Relaxed crystal structures

TaSbO4 (Pna21), relaxed in r2SCAN+rVV10:
{"group": "Pna2_1", "cell": {"a": 5.514, "b": 4.89, "c": 11.84}, "sites": [["Sb", "4a", 0.9622, 0.0425, 0.004], ["Ta", "4a", 0.3823, 0.0101, 0.2564], ["O", "4a", 0.3238, 0.1668, 0.1087], ["O", "4a", 0.1452, 0.7139, 0.2162], ["O", "4a", 0.0773, 0.1995, 0.3194], ["O", "4a", 0.3549, 0.8358, 0.4195]]}

TlTcO4 (I41/a), relaxed in r2SCAN+rVV10:
{"group": "I4_1/a", "origin": 2, "cell": {"a": 5.705, "c": 12.67}, "sites": [["Tl", "4b", 0, 0.25, 0.625], ["Tc", "4a", 0, 0.25, 0.125], ["O", "16f", 0.2159, 0.1288, 0.0478]]}

SnMoO4 (P213), relaxed in r2SCAN+rVV10:
{"group": "P2_13", "cell": {"a": 7.2}, "sites": [["Sn", "4a", 0.8453, 0.8453, 0.8453], ["Mo", "4a", 0.1634, 0.1634, 0.1634], ["O", "4a", 0.304, 0.304, 0.304], ["O", "12b", 0.8698, 0.7813, 0.5502]]}

TlTcO4 (Pnma), relaxed in r2SCAN+rVV10:
{"group": "Pnma", "cell": {"a": 5.252, "b": 5.731, "c": 13.212}, "sites": [["Tl", "4c", 0.5401, 0.75, 0.3711], ["Tc", "4c", 0.051, 0.25, 0.3795], ["O", "4c", 0.3731, 0.25, 0.404], ["O", "4c", 0.8892, 0.25, 0.4918], ["O", "8d", 0.9717, 0.0057, 0.3111]]}

TlTcO4 (P213), relaxed in r2SCAN+rVV10:
{"group": "P2_13", "cell": {"a": 7.489}, "sites": [["Tl", "4a", 0.876, 0.876, 0.876], ["Tc", "4a", 0.1672, 0.1672, 0.1672], ["O", "4a", 0.3004, 0.3004, 0.3004], ["O", "12b", 0.8733, 0.7772, 0.5291]]}

BiVO4 (I41/a), relaxed in r2SCAN+rVV10:
{"group": "I4_1/a", "origin": 2, "cell": {"a": 5.107, "c": 11.567}, "sites": [["Bi", "4b", 0, 0.25, 0.625], ["V", "4a", 0, 0.25, 0.125], ["O", "16f", 0.249, 0.1103, 0.0458]]}

AgTcO4 (I41/a), relaxed in r2SCAN+rVV10:
{"group": "I4_1/a", "origin": 2, "cell": {"a": 5.233, "c": 11.498}, "sites": [["Ag", "4b", 0, 0.25, 0.625], ["Tc", "4a", 0, 0.25, 0.125], ["O", "16f", 0.235, 0.1103, 0.0409]]}

TlTcO4 (I41/a), relaxed in r2SCAN:
{"group": "I4_1/a", "origin": 2, "cell": {"a": 5.776, "c": 12.888}, "sites": [["Tl", "4b", 0, 0.25, 0.625], ["Tc", "4a", 0, 0.25, 0.125], ["O", "16f", 0.2148, 0.1335, 0.0491]]}

InReO4 (I41/a), relaxed in r2SCAN+rVV10:
{"group": "I4_1/a", "origin": 2, "cell": {"a": 5.713, "c": 12.288}, "sites": [["In", "4b", 0, 0.25, 0.625], ["Re", "4a", 0, 0.25, 0.125], ["O", "16f", 0.2146, 0.1208, 0.045]]}

AgTcO4 (I41/amd), relaxed in r2SCAN+rVV10:
{"group": "I4_1/amd", "origin": 2, "cell": {"a": 7.13, "c": 7.078}, "sites": [["Ag", "4a", 0, 0.75, 0.125], ["Tc", "4b", 0, 0.25, 0.375], ["O", "16h", 0, 0.0541, 0.2334]]}

TlTcO4 (Pnma), relaxed in r2SCAN+rVV10:
{"group": "Pnma", "cell": {"a": 9.025, "b": 5.998, "c": 7.57}, "sites": [["Tl", "4c", 0.1761, 0.25, 0.1702], ["Tc", "4c", 0.0722, 0.25, 0.6886], ["O", "4c", 0.9091, 0.25, 0.5714], ["O", "4c", 0.2209, 0.25, 0.5482], ["O", "8d", 0.0815, 0.0167, 0.8198]]}

TlTcO4 (P21/c), relaxed in r2SCAN+rVV10:
{"group": "P2_1/c", "cell": {"a": 17.128, "b": 13.099, "c": 5.377, "beta": 89.44}, "sites": [["Tl", "4e", 0.2437, 0.3725, 0.5334], ["Tl", "4e", 0.5875, 0.3711, 0.4995], ["Tl", "4e", 0.9158, 0.3722, 0.539], ["Tc", "4e", 0.0808, 0.3802, 0.0461], ["Tc", "4e", 0.416, 0.3728, 0.0112], ["Tc", "4e", 0.7506, 0.3847, 0.0381], ["O", "4e", 0.0788, 0.4067, 0.3601], ["O", "4e", 0.0823, 0.4919, 0.8813], ["O", "4e", 0.1628, 0.3103, 0.9743], ["O", "4e", -0.0004, 0.311, -0.0322], ["O", "4e", 0.4539, 0.4514, 0.236], ["O", "4e", 0.3771, 0.4457, 0.7778], ["O", "4e", 0.4892, 0.298, 0.8889], ["O", "4e", 0.3437, 0.2989, 0.1422], ["O", "4e", 0.7565, 0.4081, 0.3525], ["O", "4e", 0.7581, 0.4966, 0.8754], ["O", "4e", 0.825, 0.3052, 0.9465], ["O", "4e", 0.662, 0.3282, -0.022]]}
